Relaxed structures: Ga2SSe2

In Ga2SSe2, every Ga atom was replaced by Al or In. Each began in the structure of Ga2SSe2, and the atoms and the lattice relaxed within its symmetry.

Ga2SSe2 (Imm2), relaxed in PBEsol+D3 (SIESTA):
{"group": "Imm2", "cell": {"a": 3.792, "b": 11.237, "c": 5.35}, "sites": [["Ga", "4d", 0, 0.1551, 0.002], ["S", "2a", 0, 0, 0.2604], ["Se", "4d", 0, 0.3492, 0.2076]]}

Al2SSe2 (Imm2), relaxed in PBEsol+D3 (SIESTA):
{"group": "Imm2", "cell": {"a": 3.779, "b": 11.266, "c": 5.393}, "sites": [["Al", "4d", 0, 0.1548, 0.0003], ["S", "2a", 0, 0, 0.2486], ["Se", "4d", 0, 0.3441, 0.2151]]}

In2SSe2 (Imm2), relaxed in PBEsol (Quantum ESPRESSO):
{"group": "Imm2", "cell": {"a": 4.064, "b": 12.013, "c": 5.641}, "sites": [["In", "4d", 0, 0.1562, 0.998], ["S", "2a", 0, 0, 0.7312], ["Se", "4d", 0, 0.3523, 0.7966]]}

In2SSe2 (Imm2), relaxed in PBEsol+D3 (SIESTA):
{"group": "Imm2", "cell": {"a": 4.039, "b": 11.966, "c": 5.477}, "sites": [["In", "4d", 0, 0.1546, 0.0042], ["S", "2a", 0, 0, 0.2876], ["Se", "4d", 0, 0.3566, 0.1917]]}

Al2SSe2 (Imm2), held on the lattice of Ga2SSe2, relaxed in PBEsol+D3 (SIESTA):
{"group": "Imm2", "cell": {"a": 3.792, "b": 11.237, "c": 5.35}, "sites": [["Al", "4d", 0, 0.1547, 0.0001], ["S", "2a", 0, 0, 0.2511], ["Se", "4d", 0, 0.3447, 0.2141]]}
